BaHAt (P4/nmm)

The starting structure is a guess, made by putting other elements into another crystal's structure, with its cell estimated from like compounds, by learned potentials and a fit to DFT's volumes.

How was it computed?
HSE06: hybrid DFT (our DFT code), gave the structure
r2SCAN: meta-GGA DFT (our DFT code), relaxed for itself
r2SCAN+SOC: meta-GGA DFT (our DFT code), at the HSE06 geometry
PET-MAD-S 1.6: machine-learned potential, relaxed for itself

Computing times, on virtual CPUs of a shared AMD EPYC server
Method | k-points | One run
HSE06 (our DFT code) | 6×6×3 | 81 s on 4 CPUs
HSE06 (VASP) | 3×3×2 | not given
r2SCAN (our DFT code) | 6×6×3 | 48 s on 1 CPU
mBEEF (VASP) | 6×6×3 | not given
r2SCAN+SOC (our DFT code) | 6×6×3 | 81 s on 1 CPU
HSEsol (VASP) | 3×3×2 | not given
PET-MAD-S 1.6 | n/a | under 1 s on 1 CPU
One run is the wall time to compute the 6-atom cell from scratch, at fixed geometry with those k-points, plus any analysis of its bands, orbitals and charges, which differs between methods. Semilocal runs correct the energies, forces and stresses of HSE06 (VASP) for a coarse k-mesh, and a single run's time leaves them out.

Spin-orbit coupling splits the 6p bands of At by 2 eV or more, so the gaps, masses and densities of states of a method without it are rough.

Where are the atoms?
The crystal is tetragonal (P4/nmm). Its primitive cell in extended XYZ format, in Å:
6
Lattice="4.7672 0 0 0 4.7672 0 0 0 8.1664" pbc="T T T"
H 0 0 0
H 2.384 2.384 0
Ba 2.384 0 1.311
Ba 0 2.384 6.855
At 2.384 0 5.413
At 0 2.384 2.753

What is known of its stability?
At 0 K, PBEsol in our DFT code finds no imaginary vibration at the zone centre.

What does the calculation predict?
Property | HSE06 | r2SCAN | r2SCAN+SOC | PET-MAD-S 1.6
Band gap (eV) | 3.49 | 3.10 | 2.59 | n/a
Formation energy (eV/atom) | −1.437 | −1.454 | n/a | −1.368
Volume per atom (Å³) | 30.93 | 31.01 | n/a | 31.61
Bulk modulus (GPa) | n/a | n/a | n/a | 20
Harmonic-mean electron mass (m_e) | n/a | 0.496 | 0.501 | n/a
Harmonic-mean hole mass (m_e) | n/a | 0.59 | 0.52 | n/a

In HSE06 the gap is direct; the valence edge is mainly At p; the conduction edge is mainly Ba d and At d.